Crystal record: Mg4SnN4 (P-43m)

This crystal was modelled from Mg4ZrN4 (P-43m; itself a randomly generated crystal) by replacing Zr by Sn.

VASP relaxed the cell in PBEsol, with PBE PAW potentials (N, Mg, Sn_d), a 520 eV cutoff, Gaussian smearing of 0.02 eV. That geometry also served for the hybrid HSEsol (VASP) and all-electron revPBE (FLEUR). A copy was also relaxed with the machine-learned potential PET-MAD-S 1.6.

Computing times, on virtual CPUs of a shared server
Method | k-points | One run
PBEsol (VASP) | 6×6×6 | not given
revPBE (FLEUR) | 6×6×6 | 6.2 min on 2 CPUs
HSEsol (VASP) | 3×3×3 | not given
PET-MAD-S 1.6 | n/a | under 1 s on 1 CPU
One run is the wall time to compute the 9-atom cell from scratch, at fixed geometry with those k-points, plus any analysis of its bands, orbitals and charges, which differs between methods.

The crystal is cubic, P-43m (No. 215), with a = 4.901 Å. Its sites are N 4e (0.242, 0.242, 0.242); Mg 3d (0, 0, 1/2), 1a (0, 0, 0); Sn 1b (1/2, 1/2, 1/2). Sn has 4 N at 2.19 Å.

Band gap (eV): PBEsol gives 0.66, HSEsol gives 1.83, revPBE gives 0.73
Formation energy (eV/atom): PBEsol gives −0.387, PET-MAD-S 1.6 gives −0.453
Volume per atom (Å³): PBEsol gives 13.08, PET-MAD-S 1.6 gives 12.99
Bulk modulus (GPa): PBEsol gives 118, PET-MAD-S 1.6 gives 116
Harmonic-mean electron mass (m_e): PBEsol gives 0.125, revPBE gives 0.133
Harmonic-mean hole mass (m_e): PBEsol gives 2.23, revPBE gives 2.41
Shear modulus (GPa): PBEsol gives 79, PET-MAD-S 1.6 gives 90
Debye temperature from elasticity (K): PBEsol gives 635, PET-MAD-S 1.6 gives 674

In PBEsol the gap is indirect; the valence edge is mainly N p; the conduction edge is mainly N s and Sn s. In GPAW, PBEsol gives a formation energy of −0.347 eV/atom. Local-orbital PBE in the program CP2K disagrees on the formation energy, giving −0.145 eV/atom.

At 0 K, PBEsol finds no imaginary vibration at the zone centre.